Relaxed structures: P4/nmm ZrSiS(001) on I-42d ZnSnP2(100)

10 cells of ZrSiS(001) on 2 of ZnSnP2(100), with [3-10] along [010]; the film is strained by +0.7% and +0.5% in the plane and −0.2% along its normal. The learned potential PET-MAD placed the film on the substrate, for up to three pairs of terminations. DFT then relaxed up to 6 Å on each side of the interface, with the rest of the substrate held and the rest of the film rigid, and the same atoms of each slab alone.

The interface (64 P, 40 S, 40 Si, 32 Sn, 32 Zn and 40 Zr atoms), relaxed in r2SCAN+rVV10:
248
Lattice="11.2612 0 0 0 11.2849 0 0 0 51.84" pbc="T T F"
P 3.415 9.414 6.726
P 9.046 9.414 6.726
P 1.908 7.796 6.755
P 7.539 7.796 6.755
Sn 2.365 0.152 8.14
Sn 7.995 0.152 8.14
Sn 5.529 8.641 8.177
Sn 11.159 8.641 8.177
Zn 2.511 6.189 8.351
Zn 8.141 6.189 8.351
Zn 0.534 2.205 8.619
Zn 6.165 2.205 8.619
P 1.469 4.253 9.37
P 7.1 4.253 9.37
P 4.263 1.264 9.554
P 9.894 1.264 9.554
P 4.208 7.052 9.646
P 9.839 7.052 9.646
P 1.33 9.898 9.846
P 6.961 9.898 9.846
Sn 2.878 2.81 10.983
Sn 8.508 2.81 10.983
Sn 0.032 5.601 11.024
Sn 5.663 5.601 11.024
Zn 2.808 8.47 11.004
Zn 8.439 8.47 11.004
Zn 5.595 11.284 11.072
Zn 11.226 11.284 11.072
P 4.223 9.874 12.307
P 9.854 9.874 12.307
P 1.285 1.411 12.43
P 6.915 1.411 12.43
P 1.531 7.053 12.43
P 7.161 7.053 12.43
P 4.223 4.232 12.553
P 9.854 4.232 12.553
Sn 2.815 0 13.838
Sn 8.446 0 13.838
Zn 0 2.821 13.838
Zn 5.631 2.821 13.838
Zn 2.815 5.642 13.838
Zn 8.446 5.642 13.838
Sn 0 8.464 13.838
Sn 5.631 8.464 13.838
P 1.408 4.232 15.122
P 7.038 4.232 15.122
P 4.346 1.411 15.245
P 9.977 1.411 15.245
P 4.1 7.053 15.245
P 9.73 7.053 15.245
P 1.408 9.874 15.368
P 7.038 9.874 15.368
Zn 0 0 16.653
Zn 5.631 0 16.653
Sn 2.815 2.821 16.653
Sn 8.446 2.821 16.653
Sn 0 5.642 16.653
Sn 5.631 5.642 16.653
Zn 2.815 8.464 16.653
Zn 8.446 8.464 16.653
P 4.223 9.874 17.937
P 9.854 9.874 17.937
P 1.285 1.411 18.061
P 6.915 1.411 18.061
P 1.531 7.053 18.061
P 7.161 7.053 18.061
P 4.223 4.232 18.184
P 9.854 4.232 18.184
Sn 2.815 0 19.468
Sn 8.446 0 19.468
Zn 0 2.821 19.468
Zn 5.631 2.821 19.468
Zn 2.815 5.642 19.468
Zn 8.446 5.642 19.468
Sn 0 8.464 19.468
Sn 5.631 8.464 19.468
P 1.408 4.232 20.753
P 7.038 4.232 20.753
P 4.346 1.411 20.876
P 9.977 1.411 20.876
P 4.1 7.053 20.876
P 9.73 7.053 20.876
P 1.408 9.874 20.999
P 7.038 9.874 20.999
Zn 0 0 22.284
Zn 5.631 0 22.284
Sn 2.815 2.821 22.284
Sn 8.446 2.821 22.284
Sn 0 5.642 22.284
Sn 5.631 5.642 22.284
Zn 2.815 8.464 22.284
Zn 8.446 8.464 22.284
P 4.223 9.874 23.568
P 9.854 9.874 23.568
P 1.353 1.337 23.688
P 6.889 1.404 23.684
P 7.102 7.101 23.735
P 1.488 7.152 23.691
P 4.24 4.245 23.815
P 9.822 4.252 23.78
Zn 0.025 2.817 24.913
Zn 2.895 5.784 25.011
Zn 5.644 2.815 25.112
Zn 8.393 5.628 25.069
Sn 8.366 11.191 25.055
Sn 5.491 8.449 25.196
Sn 11.189 8.492 25.192
Sn 2.833 11.2 25.2
P 1.343 4.399 26.014
P 10.021 1.318 26.219
P 7.015 4.244 26.389
P 9.735 6.929 26.541
P 4.345 1.429 26.578
P 4.052 7.013 26.718
P 6.964 9.871 26.748
P 1.409 9.795 26.861
Sn 8.732 2.901 27.603
Sn 2.805 3.162 27.553
Zn 0.322 0.42 27.668
Zn 8.023 7.984 27.666
Zn 5.924 0.387 27.933
Sn 0.382 5.852 27.887
Sn 6.098 6.026 28.054
Zn 2.273 7.871 28.177
P 1.038 2.19 29.021
P 10.64 3.727 29.043
P 7.771 1.151 29.121
P 3.967 4.829 29.075
S 2.005 8.068 30.662
S 3.05 0.112 30.787
S 4.254 3.56 30.843
S 8.686 5.796 30.797
S 9.807 9.125 30.753
S 6.37 10.227 30.833
S 7.488 2.351 30.908
S 5.361 6.981 30.893
S 10.823 1.146 31.041
S 0.904 4.745 31.039
Zr 8.64 0.072 31.812
Zr 5.274 1.177 31.843
Zr 1.87 2.357 31.77
Zr 9.866 3.543 31.785
Zr 3.114 5.808 31.812
Zr 10.936 6.921 31.823
Zr 7.584 8.033 31.836
Zr 4.185 9.179 31.833
Zr 0.79 10.277 31.814
Zr 6.467 4.728 31.854
Si 3.61 1.831 33.949
Si 5.869 2.95 33.948
Si 1.368 0.685 33.967
Si 6.993 0.683 33.974
Si 9.24 1.818 33.964
Si 0.242 2.95 33.97
Si 2.502 4.08 33.957
Si 8.134 4.069 33.957
Si 4.752 5.215 33.978
Si 10.379 5.216 33.968
Si 7.011 6.348 33.987
Si 1.381 6.355 33.97
Si 3.621 7.477 33.974
Si 9.261 7.463 33.968
Si 0.248 8.592 33.961
Si 5.875 8.596 33.984
Si 2.485 9.724 33.962
Si 8.123 9.712 33.983
Si 4.736 10.844 33.985
Si 10.364 10.834 33.977
Zr 3.057 0.129 36.149
Zr 10.94 1.258 36.149
Zr 7.562 2.386 36.149
Zr 4.183 3.515 36.149
Zr 0.805 4.643 36.149
Zr 8.688 5.772 36.149
Zr 5.309 6.9 36.149
Zr 1.931 8.029 36.149
Zr 9.814 9.157 36.149
Zr 6.436 10.286 36.149
S 8.688 0.13 37.026
S 5.309 1.258 37.026
S 1.931 2.387 37.026
S 9.814 3.515 37.026
S 6.435 4.644 37.026
S 3.057 5.772 37.026
S 10.94 6.901 37.026
S 7.562 8.029 37.026
S 4.183 9.158 37.026
S 0.805 10.286 37.026
S 3.057 0.129 39.005
S 10.94 1.258 39.005
S 7.561 2.386 39.005
S 4.183 3.515 39.005
S 0.805 4.643 39.005
S 8.688 5.772 39.005
S 5.309 6.9 39.005
S 1.931 8.029 39.005
S 9.814 9.157 39.005
S 6.435 10.286 39.005
Zr 8.688 0.13 39.882
Zr 5.309 1.259 39.882
Zr 1.931 2.387 39.882
Zr 9.814 3.516 39.882
Zr 6.435 4.644 39.882
Zr 3.057 5.773 39.882
Zr 10.94 6.901 39.882
Zr 7.561 8.03 39.882
Zr 4.183 9.158 39.882
Zr 0.805 10.287 39.882
Si 1.368 0.694 42.038
Si 6.996 0.692 42.038
Si 3.618 1.821 42.038
Si 9.251 1.822 42.038
Si 0.24 2.949 42.038
Si 5.872 2.95 42.038
Si 2.494 4.079 42.038
Si 8.123 4.078 42.038
Si 4.744 5.206 42.038
Si 10.377 5.207 42.038
Si 1.366 6.335 42.038
Si 6.998 6.336 42.038
Si 3.62 7.464 42.038
Si 9.249 7.463 42.038
Si 0.242 8.593 42.038
Si 5.87 8.592 42.038
Si 2.492 9.72 42.038
Si 8.124 9.721 42.038
Si 4.746 10.85 42.038
Si 10.375 10.849 42.038
Zr 3.059 0.126 44.195
Zr 10.942 1.254 44.195
Zr 7.563 2.383 44.195
Zr 4.185 3.511 44.195
Zr 0.807 4.64 44.195
Zr 8.689 5.768 44.195
Zr 5.311 6.897 44.195
Zr 1.933 8.025 44.195
Zr 9.816 9.154 44.195
Zr 6.437 10.282 44.195
S 8.688 0.126 45.139
S 5.31 1.255 45.139
S 1.931 2.383 45.139
S 9.814 3.511 45.139
S 6.436 4.64 45.139
S 3.058 5.769 45.139
S 10.94 6.897 45.139
S 7.562 8.025 45.139
S 4.184 9.154 45.139
S 0.805 10.283 45.139

The strained slab of P4/nmm ZrSiS(001) alone (40 S, 40 Si and 40 Zr atoms), relaxed in r2SCAN+rVV10:
120
Lattice="11.2612 0 0 0 11.2849 0 0 0 28" pbc="T T F"
S 3.059 0.121 6.834
S 10.942 1.249 6.834
S 7.563 2.377 6.834
S 4.185 3.506 6.834
S 0.807 4.634 6.834
S 8.69 5.763 6.834
S 5.311 6.891 6.834
S 1.933 8.02 6.834
S 9.816 9.148 6.834
S 6.437 10.277 6.834
Zr 8.69 0.121 7.794
Zr 5.311 1.249 7.794
Zr 1.933 2.378 7.794
Zr 9.816 3.506 7.794
Zr 6.437 4.635 7.794
Zr 3.059 5.763 7.794
Zr 10.942 6.891 7.794
Zr 7.563 8.02 7.794
Zr 4.185 9.149 7.794
Zr 0.807 10.277 7.794
Si 1.37 0.685 9.957
Si 7 0.685 9.958
Si 3.622 1.813 9.958
Si 9.253 1.813 9.957
Si 0.244 2.942 9.958
Si 5.874 2.942 9.957
Si 2.496 4.07 9.957
Si 8.127 4.07 9.958
Si 4.748 5.199 9.958
Si 10.379 5.199 9.957
Si 1.37 6.327 9.958
Si 7.001 6.327 9.957
Si 3.622 7.456 9.957
Si 9.253 7.456 9.958
Si 0.244 8.584 9.957
Si 5.874 8.584 9.958
Si 2.496 9.713 9.958
Si 8.127 9.713 9.957
Si 4.748 10.841 9.957
Si 10.379 10.841 9.958
Zr 3.059 0.12 12.139
Zr 10.942 1.249 12.139
Zr 7.564 2.377 12.139
Zr 4.185 3.506 12.139
Zr 0.807 4.634 12.139
Zr 8.69 5.763 12.139
Zr 5.311 6.891 12.139
Zr 1.933 8.02 12.139
Zr 9.816 9.148 12.139
Zr 6.438 10.277 12.139
S 8.69 0.121 13.017
S 5.311 1.249 13.017
S 1.933 2.378 13.017
S 9.816 3.506 13.017
S 6.437 4.635 13.017
S 3.059 5.763 13.017
S 10.942 6.892 13.017
S 7.564 8.02 13.017
S 4.185 9.149 13.017
S 0.807 10.277 13.017
S 3.059 0.12 14.995
S 10.942 1.249 14.995
S 7.563 2.377 14.995
S 4.185 3.506 14.995
S 0.807 4.634 14.995
S 8.69 5.763 14.995
S 5.311 6.891 14.995
S 1.933 8.02 14.995
S 9.816 9.148 14.995
S 6.437 10.277 14.995
Zr 8.69 0.121 15.873
Zr 5.311 1.25 15.873
Zr 1.933 2.378 15.873
Zr 9.816 3.507 15.873
Zr 6.437 4.635 15.873
Zr 3.059 5.764 15.873
Zr 10.942 6.892 15.873
Zr 7.563 8.021 15.873
Zr 4.185 9.149 15.873
Zr 0.807 10.278 15.873
Si 1.37 0.684 18.028
Si 6.998 0.683 18.029
Si 3.62 1.812 18.029
Si 9.253 1.813 18.028
Si 0.242 2.94 18.029
Si 5.874 2.941 18.028
Si 2.496 4.07 18.028
Si 8.124 4.069 18.029
Si 4.746 5.197 18.029
Si 10.379 5.198 18.028
Si 1.368 6.326 18.029
Si 7 6.327 18.028
Si 3.622 7.455 18.028
Si 9.251 7.454 18.029
Si 0.244 8.584 18.028
Si 5.872 8.583 18.029
Si 2.494 9.711 18.029
Si 8.127 9.712 18.028
Si 4.748 10.841 18.028
Si 10.377 10.84 18.029
Zr 3.061 0.117 20.185
Zr 10.944 1.245 20.185
Zr 7.565 2.374 20.185
Zr 4.187 3.502 20.185
Zr 0.809 4.631 20.185
Zr 8.691 5.759 20.185
Zr 5.313 6.888 20.185
Zr 1.935 8.016 20.185
Zr 9.818 9.145 20.185
Zr 6.439 10.273 20.185
S 8.69 0.117 21.129
S 5.312 1.246 21.129
S 1.933 2.374 21.129
S 9.816 3.503 21.129
S 6.438 4.631 21.129
S 3.059 5.76 21.129
S 10.942 6.888 21.129
S 7.564 8.017 21.129
S 4.186 9.145 21.129
S 0.807 10.274 21.129
